Relaxed crystal structures

Zr4Tc (I4/m), relaxed in r2SCAN:
{"group": "I4/m", "cell": {"a": 7.939, "c": 3.344}, "sites": [["Zr", "8h", 0.2271, 0.4148, 0], ["Tc", "2a", 0, 0, 0]]}

WRh5 (Cmcm), relaxed in r2SCAN:
{"group": "Cmcm", "cell": {"a": 16.35, "b": 9.443, "c": 4.34}, "sites": [["W", "8g", 0.3343, 0.3325, 0.25], ["Rh", "4c", 0, 0.3345, 0.25], ["Rh", "4c", 0, 0.8298, 0.25], ["Rh", "8g", 0.169, 0.3342, 0.25], ["Rh", "8g", 0.0842, 0.5853, 0.25], ["Rh", "8g", 0.2513, 0.5832, 0.25], ["Rh", "8g", 0.4169, 0.5814, 0.25]]}

WRh5 (P-62m), relaxed in r2SCAN:
{"group": "P-62m", "cell": {"a": 4.72, "c": 4.34}, "sites": [["W", "1a", 0, 0, 0], ["Rh", "2c", "1/3", "2/3", 0], ["Rh", "3g", 0.3354, 0, 0.5]]}

MoRh5 (P-62m), relaxed in r2SCAN:
{"group": "P-62m", "cell": {"a": 4.717, "c": 4.335}, "sites": [["Mo", "1a", 0, 0, 0], ["Rh", "2c", "1/3", "2/3", 0], ["Rh", "3g", 0.3357, 0, 0.5]]}
